Relaxed structures: amorphous SiO2/HfO2 with an oxide layer of 50% Nb and 50% Sr

Each slab has the added oxide between SiO2 below and HfO2 above. Learned potentials melted, quenched and relaxed it. DFT then relaxed only its middle, for up to 12 steps.

A slab (Hf24Nb4O110Si24Sr4), relaxed in r2SCAN:
166
Lattice="10.5 0 0 0 10.5 0 0 0 30" pbc="T T F"
O 9.397 2.346 5.495
O 0.727 4.237 5.528
O 8.346 4.826 5.502
Si 9.644 3.925 5.896
O 1.41 1.772 5.964
O 10.32 10.194 5.985
O 6.551 6.678 6.108
O 3.377 3.662 6.172
Si 10.37 1.303 6.281
Si 1.814 3.294 6.375
O 2.364 9.515 6.489
Si 7.235 5.285 6.618
O 4.699 8.564 6.713
O 6.019 4.172 6.763
Si 0.819 9.331 6.94
O 4.219 6.012 7.033
Si 5.361 7.169 7.1
Si 4.443 4.417 7.156
O 0.429 7.787 7.269
O 9.6 4.135 7.483
Si 3.451 9.07 7.618
O 9.992 1.498 7.862
O 1.483 3.366 7.973
O 7.773 5.666 8.128
O 0.869 9.965 8.44
O 2.749 7.837 8.455
Si 0.24 4.218 8.602
Si 1.226 7.245 8.617
O 5.928 7.349 8.628
O 4.053 10.207 8.62
O 4.112 3.984 8.68
O 0.948 5.666 8.713
Si 10.428 0.563 9.115
Si 7.245 6.673 9.289
O 8.22 7.93 9.632
O 6.559 10.021 9.638
O 9.143 10.387 9.773
Si 4.986 10.124 9.937
O 10.044 3.743 9.962
O 0.708 7.73 10.092
Si 3.75 4.223 10.195
Si 7.951 9.429 10.219
O 0.849 1.264 10.25
O 2.39 3.43 10.524
O 3.577 5.769 10.701
O 6.959 5.875 10.663
O 4.693 0.949 10.831
O 4.504 8.868 10.846
O 4.968 3.646 11.072
Si 1.513 2.316 11.278
Si 9.478 3.414 11.496
O 8.432 2.277 11.739
Si 0.961 7.742 11.679
O 7.899 9.365 11.846
O 2.059 8.925 12.004
O 8.974 4.864 12.065
O 0.42 3.009 12.224
Si 7.533 5.568 12.168
Si 3.67 8.843 12.223
Si 4.12 1.138 12.317
O 2.545 1.559 12.31
Si 3.224 6.052 12.27
O 1.631 6.371 12.296
O 10.108 8.044 12.474
Si 5.088 3.842 12.67
O 3.952 7.388 12.893
O 6.443 4.644 12.967
O 7.728 6.963 12.955
Si 8.57 8.341 12.955
O 3.772 4.766 13.127
O 4.101 10.181 13.078
O 4.919 2.273 13.177
Sr 8.15 1.175 13.886
O 8.638 9.102 14.354
Sr 2.164 1.758 14.986
O 9.981 2.2 15.04
O 5.886 8.814 15.065
O 6.853 2.704 15.2
O 1.353 4.178 15.408
O 4.03 3.406 15.66
Sr 0.049 8.547 16.096
Nb 2.961 5.031 16.196
Sr 3.758 8.536 16.213
Nb 7.229 8.993 16.218
O 1.819 10.181 16.24
Nb 10.293 3.389 16.363
O 8.87 4.709 16.418
O 4.515 6.08 16.363
O 1.833 6.572 16.431
O 8.163 0.138 16.451
O 5.035 0.887 16.532
Nb 5.634 2.653 16.46
O 8.323 7.529 16.621
O 1.255 2.254 17.145
O 5.992 4.057 17.831
O 6.303 9.254 17.92
O 9.499 2.44 18.018
O 3.013 4.59 18.039
Hf 8.7 5.919 18.01
Hf 1.718 0.518 18.123
O 0.031 4.751 18.222
O 3.443 9.789 18.232
O 10.289 10.147 18.197
O 6.696 1.724 18.289
O 10.343 7.314 18.306
Hf 8.551 0.733 18.393
O 3.42 1.808 18.465
Hf 4.965 5.821 18.543
O 6.771 6.631 18.482
O 3.307 7.137 18.509
Hf 5.007 0.518 18.697
Hf 1.498 6.072 18.736
O 8.319 4.489 19.537
Hf 3.133 3.24 19.848
Hf 6.688 3.252 19.761
Hf 10.204 3.359 19.783
Hf 6.778 8.281 19.823
Hf 10.207 8.706 19.837
O 8.332 9.717 19.76
Hf 3.297 8.599 19.909
O 1.553 9.711 19.883
O 4.867 4.434 20.016
O 1.321 1.992 20.107
O 1.552 4.545 20.132
O 5.102 9.645 20.173
O 5.065 1.899 20.308
O 8.492 1.973 20.261
O 5.032 7.122 20.286
O 1.442 7.263 20.342
O 8.566 7.258 20.278
O 3.232 3.097 21.931
O 6.732 3.098 21.932
O 10.226 3.101 21.933
O 3.231 8.348 21.943
O 6.733 8.351 21.945
O 10.225 8.352 21.946
O 3.233 0.57 22.129
O 6.734 0.57 22.132
O 10.233 0.572 22.132
O 3.234 5.823 22.135
O 6.735 5.824 22.137
O 10.234 5.825 22.139
Hf 1.483 1.686 22.414
Hf 4.985 1.685 22.415
Hf 8.483 1.688 22.417
Hf 1.484 6.938 22.428
Hf 4.986 6.937 22.428
Hf 8.483 6.941 22.432
Hf 3.234 4.348 23.517
Hf 6.735 4.348 23.52
Hf 10.234 4.349 23.52
Hf 3.234 9.604 23.524
Hf 6.734 9.603 23.526
Hf 10.232 9.605 23.527
O 1.485 0.251 23.945
O 4.982 0.25 23.946
O 8.484 0.252 23.948
O 1.483 3.055 23.885
O 4.984 3.054 23.887
O 8.482 3.055 23.892
O 1.481 8.309 23.899
O 4.983 8.308 23.9
O 8.481 8.309 23.907
O 1.487 5.496 23.951
O 4.984 5.494 23.95
O 8.485 5.496 23.952

A slab (Hf24Nb4O110Si24Sr4), relaxed in r2SCAN:
166
Lattice="10.5 0 0 0 10.5 0 0 0 30" pbc="T T F"
O 6.332 1.3 5.435
O 9.19 0.723 5.456
O 3.861 0.31 5.599
O 1.359 10.039 5.682
O 3.289 8.157 5.862
O 3.444 5.372 6.015
Si 7.74 1.018 6.21
Si 2.856 9.693 6.245
Si 10.483 0.13 6.327
Si 4.929 1.329 6.289
O 4.402 2.863 6.369
Si 3.821 6.833 6.641
O 5.456 6.79 6.659
O 7.414 4.981 6.928
O 1.947 3.514 7.014
Si 3.469 4.04 6.964
O 8.003 7.577 7.024
O 7.447 10.14 6.991
O 0.426 1.409 7.197
O 7.867 2.301 7.196
O 9.841 3.925 7.162
O 9.927 9.384 7.2
Si 6.879 6.454 7.353
Si 0.567 2.962 7.588
Si 8.284 3.799 7.624
Si 8.409 9.022 7.629
O 5.157 0.792 7.823
O 3.045 9.826 7.875
O 3.082 6.84 8.12
O 3.98 4.497 8.47
O 5.314 8.679 8.643
Si 4.472 10.071 8.648
O 6.716 6.516 8.972
O 0.556 2.949 9.207
O 8.104 3.951 9.216
O 8.279 9.181 9.221
Si 3.145 5.698 9.309
Si 6.701 8.464 9.67
Si 7.445 5.259 9.941
O 1.678 5.611 9.989
O 4.439 0.164 10.15
O 2.249 1.318 10.491
O 4.109 5.704 10.629
Si 1.033 2.389 10.677
O 4.35 2.937 10.739
O 6.341 4.497 10.717
O 8.38 6.248 10.756
Si 3.785 1.428 10.975
O 6.354 8.418 11.16
Si 4.845 4.393 11.251
O 10.351 1.702 11.542
O 1.771 3.558 11.524
Si 1.358 5.141 11.594
O 10.241 4.948 11.831
Si 8.998 5.863 12.222
O 9.632 9.818 12.401
O 4.194 1.102 12.502
O 2.006 5.987 12.733
O 5.092 4.551 12.838
Si 10.186 0.791 12.903
O 7.829 5.083 13.015
O 9.537 7.177 12.969
Sr 5.105 9.028 13.205
O 1.201 0.564 13.504
Si 9.255 8.7 13.507
Si 6.489 4.45 13.715
O 7.657 8.758 13.872
O 9.206 1.364 14.03
O 6.653 2.871 14
O 2.711 8.824 14.202
Nb 4.769 1.791 14.266
O 6.138 0.582 14.62
Si 2.077 10.244 14.59
O 10.173 8.858 14.814
Sr 1.354 6.826 14.852
O 3.407 0.638 15.003
O 6.263 5.313 15.052
O 4.232 3.217 15.178
Hf 7.758 1.679 15.532
Si 7.298 8.703 15.493
O 5.728 8.591 15.633
O 8.361 3.809 15.897
O 7.979 7.267 15.957
O 8.125 9.989 16.131
O 1.393 10.17 16.096
O 1.143 4.445 16.162
Nb 7.544 5.531 16.495
Nb 10.089 9.916 16.772
O 9.485 1.59 16.914
Sr 3.905 9.437 16.881
O 6.443 1.769 17.001
Hf 10.141 3.707 17.013
Sr 3.573 4.416 17.071
O 2.708 7.034 17.267
O 9.86 8.266 17.423
O 9.213 5.473 17.636
O 6.214 5.657 17.733
O 0.251 0.01 18.538
O 4.557 0.238 18.778
O 0.356 3.061 18.812
O 7.847 0.206 18.924
Hf 6.068 1.52 18.942
O 4.651 3.068 18.856
O 7.919 2.908 19.042
O 4.366 8.172 19
Nb 2.598 7.053 19.113
O 7.757 7.715 19.134
Hf 9.439 1.432 19.24
Hf 9.748 6.955 19.159
O 0.982 8.144 19.162
O 1.214 5.662 19.367
Hf 5.898 6.85 19.429
O 3.942 5.657 19.484
O 9.383 5.261 20.343
Hf 4.475 3.979 20.543
Hf 0.692 4.083 20.524
O 6.255 5.227 20.517
Hf 7.796 9.405 20.524
Hf 4.305 9.689 20.521
O 2.508 0.065 20.585
Hf 0.859 9.558 20.617
O 6.135 0.04 20.726
Hf 7.847 3.998 20.676
O 9.569 0.043 20.782
O 2.553 3.415 20.945
O 9.611 8.01 20.926
O 6.105 2.719 20.978
O 9.614 2.736 21.003
O 2.693 8.009 20.953
O 6.057 8.057 21.016
O 0.847 1.015 22.596
O 4.343 1.016 22.598
O 7.846 1.015 22.597
O 0.847 6.266 22.6
O 4.344 6.265 22.601
O 7.843 6.267 22.601
O 0.844 3.537 22.789
O 4.345 3.537 22.793
O 7.845 3.537 22.791
O 0.844 8.786 22.791
O 4.348 8.789 22.79
O 7.844 8.787 22.794
Hf 2.594 2.419 23.081
Hf 6.094 2.42 23.081
Hf 9.595 2.419 23.081
Hf 2.596 7.669 23.084
Hf 6.093 7.668 23.087
Hf 9.595 7.669 23.085
Hf 0.845 5.002 24.179
Hf 4.344 5.003 24.182
Hf 7.845 5.003 24.18
Hf 0.845 10.254 24.177
Hf 4.346 10.254 24.179
Hf 7.845 10.252 24.18
O 6.096 1.037 24.549
O 9.594 1.039 24.55
O 2.593 1.043 24.554
O 6.096 3.848 24.61
O 9.595 3.849 24.608
O 2.592 3.852 24.608
O 2.595 6.293 24.557
O 6.092 6.288 24.556
O 9.595 6.29 24.554
O 2.596 9.103 24.607
O 6.094 9.097 24.616
O 9.595 9.099 24.612

A slab (Hf24Nb4O110Si24Sr4), relaxed in r2SCAN:
166
Lattice="10.5 0 0 0 10.5 0 0 0 29" pbc="T T F"
O 3.067 4.83 5.11
O 5.625 4.54 5.23
O 4.667 7.1 5.178
O 2.52 8.545 5.305
O 5.421 1.825 5.491
O 1.335 2.779 5.52
Si 4.436 5.567 5.624
O 0.04 7.7 5.64
O 4.965 9.688 5.623
O 0.708 10.421 5.562
O 9.241 5.176 5.75
Si 4.02 8.399 5.914
O 3.071 0.876 6.011
O 7.597 3.036 5.989
Si 1.106 8.886 6.022
Si 1.522 1.25 6.125
Si 5.995 3.208 6.095
Si 2.011 4.146 6.152
Si 4.64 0.647 6.256
Si 10.241 6.297 6.418
O 1.077 5.396 6.606
Si 8.636 4.002 6.72
O 4.352 5.691 7.245
O 9.753 3.099 7.461
O 2.792 3.655 7.505
O 3.855 8.33 7.544
O 5.402 3.393 7.619
O 1.316 8.785 7.649
O 1.115 1.322 7.67
O 5.012 0.699 7.841
O 9.558 6.74 7.837
O 7.817 4.798 7.876
Si 4.153 4.334 8.104
Si 10.461 2.067 8.479
Si 2.661 8.774 8.566
Si 8.626 5.834 8.806
Si 4.185 0.753 9.276
O 3.062 10.098 9.322
O 9.637 0.976 9.358
O 7.603 6.902 9.494
O 0.824 2.974 9.582
O 4.266 4.738 9.615
O 2.465 7.6 9.643
O 3.245 2.004 9.748
O 9.455 5.087 9.976
O 5.222 0.55 10.494
Si 1.86 2.277 10.616
Si 9.771 1.058 11.03
Si 4.513 5.399 11.045
Si 2.044 7.142 11.116
Si 7.203 7.105 11.05
O 5.698 6.477 11.158
O 0.474 6.832 11.179
O 0.951 1.07 11.281
O 8.959 2.29 11.505
Si 9.842 5.698 11.462
O 3.053 5.921 11.512
O 7.226 8.606 11.605
O 2.441 3.122 11.902
O 4.97 4.102 11.934
O 8.334 6.291 11.9
O 9.301 10.224 11.936
Si 5.24 0.44 12.114
O 2.332 8.291 12.206
O 6.79 0.474 12.516
Sr 7.683 3.75 12.624
O 10.232 4.756 12.645
O 4.554 9.574 12.618
Si 7.861 9.749 12.596
Si 3.85 3.188 12.709
O 4.469 1.698 12.838
Si 3.533 8.506 13.272
O 4.25 7.135 13.733
O 6.439 5.507 14.049
O 3.621 4.015 14.1
O 8.008 9.312 14.143
O 10.304 2.418 14.434
Sr 0.538 0.134 14.475
O 2.769 9.164 14.539
O 7.195 2.32 14.617
Sr 0.86 4.533 14.737
Nb 4.414 5.635 14.992
O 8.855 4.482 15.311
Nb 8.758 2.416 15.5
Nb 7.435 5.672 15.602
O 5.456 9.985 15.7
O 8.555 7.185 15.783
O 2.86 5.979 15.886
O 2.383 0.69 16.062
O 9.234 0.659 16.058
O 5.937 7.268 16.075
Hf 7.265 8.949 16.057
Nb 3.652 9.772 16.209
O 5.561 4.83 16.284
Sr 5.656 1.956 16.911
O 3.416 8.304 17.325
O 8.019 2.702 17.358
O 3.499 2.931 17.596
O 0.416 2.552 17.722
O 0.461 5.321 17.735
O 7.604 5.365 17.694
O 7.485 10.361 17.654
O 0.467 7.833 17.75
O 3.993 0.258 17.906
O 7.548 7.887 17.916
O 0.497 0.045 18.017
Hf 2.152 1.458 18.123
Hf 5.814 6.5 18.139
Hf 2.136 6.586 18.089
Hf 9.301 1.196 18.175
O 3.986 5.695 18.244
Hf 9.31 6.705 18.19
O 5.755 2.99 19.134
Hf 0.436 3.935 19.331
Hf 3.903 3.921 19.294
Hf 7.516 3.904 19.325
O 5.51 8.072 19.297
Hf 0.536 9.127 19.412
Hf 7.363 9.298 19.419
Hf 3.962 9.373 19.431
O 9.194 2.744 19.623
O 2.292 8.024 19.571
O 2.155 2.798 19.695
O 9.278 8.045 19.665
O 9.096 0.048 19.83
O 2.252 0.103 19.831
O 2.067 5.331 19.767
O 9.241 5.335 19.756
O 6.023 5.412 19.829
O 5.73 10.483 19.912
O 0.476 4.17 21.497
O 3.973 4.168 21.499
O 7.473 4.169 21.497
O 0.475 9.42 21.496
O 3.973 9.418 21.497
O 7.475 9.419 21.494
O 0.476 1.447 21.69
O 3.975 1.446 21.691
O 7.474 1.446 21.69
O 0.475 6.696 21.691
O 3.975 6.695 21.694
O 7.476 6.695 21.69
Hf 2.224 0.333 21.981
Hf 5.724 0.333 21.98
Hf 9.225 0.334 21.979
Hf 2.224 5.582 21.983
Hf 5.725 5.582 21.982
Hf 9.225 5.582 21.981
Hf 0.476 2.918 23.08
Hf 3.975 2.918 23.081
Hf 7.475 2.918 23.081
Hf 0.475 8.169 23.081
Hf 3.976 8.168 23.081
Hf 7.476 8.168 23.078
O 2.226 1.771 23.505
O 5.725 1.772 23.505
O 9.224 1.771 23.504
O 2.222 4.213 23.457
O 5.724 4.214 23.456
O 9.225 4.212 23.453
O 2.225 7.022 23.506
O 5.726 7.023 23.504
O 9.225 7.021 23.505
O 2.223 9.463 23.454
O 5.726 9.464 23.453
O 9.223 9.462 23.451

A slab (Hf24Nb4O110Si24Sr4), relaxed in r2SCAN:
166
Lattice="10.5 0 0 0 10.5 0 0 0 29" pbc="T T F"
O 4.816 9.271 5.08
O 5.303 1.534 5.206
O 2.946 6.941 5.303
O 7.318 10.379 5.291
O 1.127 8.597 5.394
O 5.71 4.229 5.507
Si 5.718 0.02 5.654
O 1.994 0.681 5.723
O 5.503 6.865 5.788
Si 4.252 7.87 5.796
O 0.053 6.23 5.87
O 7.854 5.862 6.006
Si 1.434 7.113 5.989
O 9.991 10.393 5.997
Si 5.011 2.874 6.088
O 3.381 3.003 6.054
O 0.699 2.908 6.163
Si 1.025 9.971 6.222
Si 8.499 0.38 6.303
O 8.59 2.023 6.281
Si 6.28 5.552 6.294
Si 2.096 2.129 6.479
Si 9.253 5.872 6.838
Si 9.8 2.844 7.011
O 5.594 0.103 7.277
O 3.852 8.416 7.263
O 9.397 4.352 7.377
O 5.571 2.79 7.633
O 1.685 7.072 7.608
O 8.112 10.235 7.746
O 1.512 9.627 7.752
O 6.005 5.307 7.895
O 2.183 1.842 8.084
O 9.069 6.907 8.102
Si 2.499 8.381 8.144
O 10.091 1.973 8.347
Si 6.66 10.375 8.459
Si 5.738 3.947 8.771
O 6.34 8.898 9.062
Si 0.962 1.913 9.175
O 7.159 3.531 9.546
O 6.566 0.875 9.694
Si 9.329 7.162 9.691
O 2.949 8.464 9.683
O 4.667 4.129 9.939
O 10.217 8.522 9.938
O 0.971 3.297 10.057
O 0.958 0.604 10.168
O 10.157 5.856 10.175
O 8.955 0.221 10.494
O 7.869 7.339 10.491
Si 6.535 8.312 10.531
Si 10.357 9.963 10.703
Si 0.073 4.46 10.89
Si 7.464 0.509 11.001
Si 7.623 3.371 11.102
O 5.146 7.719 11.124
Si 3.475 8.121 11.209
O 9.171 3.741 11.279
Si 4.959 3.884 11.572
O 6.907 9.573 11.595
O 7.481 1.877 11.836
O 2.559 6.99 11.814
O 6.547 4.25 11.926
O 4.518 2.45 12.017
O 3.426 9.49 12.12
O 1.002 4.687 12.153
Sr 2.203 2.122 12.302
O 4.196 5.087 12.303
O 0.158 9.781 12.259
Nb 2.581 5.389 13.186
Si 3.081 9.775 13.733
Sr 6.707 8.007 13.819
Si 0.126 9.221 13.82
O 2.732 0.787 14.045
O 9.681 7.92 13.989
O 2.539 3.809 14.079
O 1.715 8.914 14.101
O 3.148 6.549 14.49
O 4.241 9.107 14.65
O 10.035 10.387 14.769
Sr 6.269 2.419 14.992
O 7.15 9.94 15.14
O 7.705 6.208 15.19
O 10.227 5.002 15.317
O 5.223 4.635 15.376
O 8.71 2.067 15.658
Hf 9.71 6.861 15.818
O 5.487 7.52 16.031
O 4.771 1.033 16.099
Nb 2.905 7.607 16.067
Nb 8.689 0.186 16.205
Sr 2.732 2.257 16.188
O 1.087 7.531 16.189
Nb 6.227 5.794 16.294
Hf 5.481 9.783 16.446
Hf 9.139 3.894 16.578
O 9.082 8.76 16.885
O 7.111 3.953 17.105
O 3.451 9.097 17.194
O 7.095 0.618 17.323
O 3.197 6.31 17.305
O 9.124 5.821 17.484
O 9.819 0.489 17.847
O 10.102 3.27 18.08
O 2.769 0.858 18.328
O 6.173 6.01 18.272
O 2.926 3.811 18.354
O 6.113 9.142 18.388
O 0.432 7.551 18.829
Hf 9.673 9.062 18.874
Hf 6.508 3.948 19.127
O 5.239 2.336 19.189
Hf 3.005 5.675 19.229
Hf 2.956 9.483 19.157
Hf 6.471 0.702 19.298
Hf 9.827 1.797 19.449
Hf 9.796 6.011 19.388
O 7.807 2.357 19.452
Hf 6.176 7.524 19.542
O 4.063 7.621 19.508
O 8.322 7.643 19.537
Hf 3.001 2.288 19.61
O 1.043 9.878 19.849
O 1.135 5.215 19.911
O 8.297 10.338 19.917
O 1.098 2.357 20.05
O 4.707 4.851 19.975
O 8.102 4.916 19.958
O 4.583 10.338 19.975
O 2.881 1.037 21.529
O 6.377 1.034 21.531
O 9.881 1.033 21.535
O 2.883 6.287 21.537
O 6.379 6.284 21.54
O 9.878 6.283 21.54
O 2.876 3.76 21.732
O 6.377 3.759 21.731
O 9.882 3.756 21.73
O 2.877 9.012 21.735
O 6.38 9.006 21.73
O 9.878 9.007 21.726
Hf 1.129 4.872 22.024
Hf 4.627 4.874 22.025
Hf 8.13 4.873 22.022
Hf 1.127 10.123 22.016
Hf 4.63 10.121 22.017
Hf 8.128 10.122 22.016
Hf 2.878 2.284 23.117
Hf 6.377 2.286 23.115
Hf 9.879 2.287 23.117
Hf 2.878 7.537 23.121
Hf 6.379 7.535 23.122
Hf 9.879 7.539 23.119
O 1.136 0.991 23.489
O 4.63 0.991 23.489
O 8.121 0.994 23.487
O 1.127 3.431 23.55
O 4.624 3.431 23.545
O 8.13 3.433 23.542
O 1.135 6.244 23.493
O 4.629 6.24 23.499
O 8.13 6.243 23.495
O 1.124 8.684 23.544
O 4.63 8.681 23.543
O 8.129 8.685 23.543

A slab (Hf24Nb4O110Si24Sr4), relaxed in r2SCAN:
166
Lattice="10.5 0 0 0 10.5 0 0 0 29" pbc="T T F"
O 3.835 1.949 5.044
O 5.42 7.312 5.043
O 4.566 9.791 5.126
O 7.179 9.641 5.204
O 4.214 4.76 5.291
O 2.009 0.063 5.477
O 0.617 8.298 5.534
O 9.753 10.49 5.536
O 2.869 7.014 5.582
Si 5.799 8.831 5.609
Si 3.579 0.453 5.687
O 0.619 5.64 5.67
Si 4.319 6.324 5.786
O 7.817 1.751 5.893
Si 3.627 3.347 5.89
Si 8.202 0.136 6.016
Si 0.658 9.84 6.032
O 2.006 3.444 6.067
Si 1.352 7.005 6.13
O 9.778 3.491 6.178
Si 0.667 4.243 6.5
Si 8.435 2.931 6.878
O 5.976 8.555 7.202
O 3.978 0.544 7.265
O 4.425 3.103 7.285
O 7.401 4.099 7.401
O 4.625 6.351 7.389
O 0.725 9.852 7.641
O 8.092 10.269 7.611
O 1.272 7.04 7.764
Si 4.677 1.736 8.124
O 0.771 4.534 8.098
O 8.822 2.155 8.245
Si 5.634 7.336 8.215
O 6.238 1.427 8.448
Si 7.788 0.97 8.659
O 6.863 6.361 8.664
Si 6.985 4.756 8.84
Si 1.093 5.861 8.934
Si 1.309 9.216 8.98
O 2.888 9.201 9.138
O 3.769 1.893 9.432
O 5.632 4.164 9.583
O 5.067 7.939 9.587
O 2.472 5.605 9.728
O 8.197 4.42 9.838
O 10.447 6.22 9.988
O 8.207 0.589 10.187
O 0.419 9.033 10.2
Si 4.01 8.902 10.35
O 4.772 10.339 10.686
Si 4.076 1.284 10.887
O 1.808 3.481 11.225
Si 5.304 3.996 11.193
Si 2.457 4.973 11.239
O 0.109 1.411 11.254
Si 8.147 4.155 11.437
Si 8.997 1.194 11.499
O 2.654 1.027 11.622
O 5.008 2.421 11.592
Si 10.364 6.194 11.643
O 4.017 4.872 11.67
O 3.416 8.35 11.696
O 8.318 2.615 11.79
O 6.637 4.512 11.935
Si 1.424 2.086 11.953
O 9.364 4.979 12.053
O 1.431 5.899 12.097
O 9.768 7.534 12.254
Sr 1.166 9.178 12.531
O 8.849 0.361 12.85
O 1.346 2.113 13.537
Sr 4.78 8.293 13.799
O 6.91 6.376 13.888
O 7.279 9.069 13.869
Hf 8.587 7.358 14.035
Si 8.409 10.163 14.307
O 10.138 6.036 14.413
O 9.726 9.158 14.558
O 2.297 8.988 14.657
O 6.02 4.189 15.374
Nb 1.694 2.095 15.492
O 1.501 4.022 15.511
O 8.008 0.566 15.563
O 3.366 1.367 15.645
Sr 5.9 1.896 15.74
Nb 6.433 5.893 15.72
O 4.969 6.959 15.67
O 0.526 0.76 15.836
Hf 0.835 9.147 15.941
Nb 0.176 5.354 16.015
O 8.162 7.133 15.988
O 9.219 4.153 16.126
O 0.871 7.196 16.408
Sr 3.281 7.403 17.396
O 9.771 9.236 17.575
O 4.603 9.617 17.567
O 1.955 2.331 17.716
O 4.46 5.254 17.725
O 7.089 5.669 17.687
O 1.903 9.557 17.66
O 7.182 2.207 17.763
O 4.475 2.357 17.838
O 1.827 5.207 17.821
O 9.686 2.158 17.858
O 9.712 5.764 17.859
O 7.272 9.221 17.892
Hf 8.527 0.452 18.023
Hf 3.353 0.545 18.107
Hf 8.608 3.884 18.078
Hf 8.489 7.536 18.051
Nb 3.306 3.928 18.351
Hf 0.593 2.168 19.337
Hf 5.824 5.735 19.345
O 4.828 7.467 19.301
Hf 0.679 9.194 19.321
Hf 5.791 9.236 19.252
Hf 5.925 2.229 19.389
Hf 0.643 5.82 19.382
O 9.989 0.378 19.528
O 10.053 3.963 19.548
O 9.954 7.561 19.513
O 4.729 0.531 19.63
O 7.306 0.541 19.735
O 7.259 3.965 19.738
O 7.308 7.335 19.741
O 1.946 7.462 19.739
O 2.051 0.512 19.754
O 4.659 3.952 19.788
O 2.08 3.853 19.86
O 0.889 9.21 21.448
O 6.139 9.205 21.445
O 0.892 2.202 21.454
O 6.138 2.217 21.452
O 0.896 5.705 21.455
O 6.141 5.707 21.453
O 8.666 2.211 21.647
O 3.419 5.709 21.648
O 8.671 5.705 21.642
O 3.416 9.21 21.64
O 3.416 2.212 21.652
O 8.663 9.207 21.652
Hf 2.301 0.459 21.934
Hf 7.553 0.459 21.934
Hf 2.303 3.96 21.94
Hf 7.55 3.96 21.937
Hf 2.303 7.46 21.932
Hf 7.552 7.454 21.934
Hf 4.887 2.211 23.038
Hf 10.137 2.206 23.036
Hf 4.888 5.71 23.038
Hf 10.136 5.705 23.035
Hf 4.887 9.209 23.029
Hf 10.139 9.206 23.033
O 0.93 0.454 23.408
O 6.179 0.461 23.401
O 0.93 3.955 23.41
O 6.181 3.962 23.412
O 0.93 7.462 23.402
O 6.181 7.46 23.405
O 3.74 0.458 23.46
O 8.99 0.46 23.461
O 3.739 3.963 23.469
O 8.989 3.96 23.464
O 3.74 7.463 23.459
O 8.99 7.452 23.461
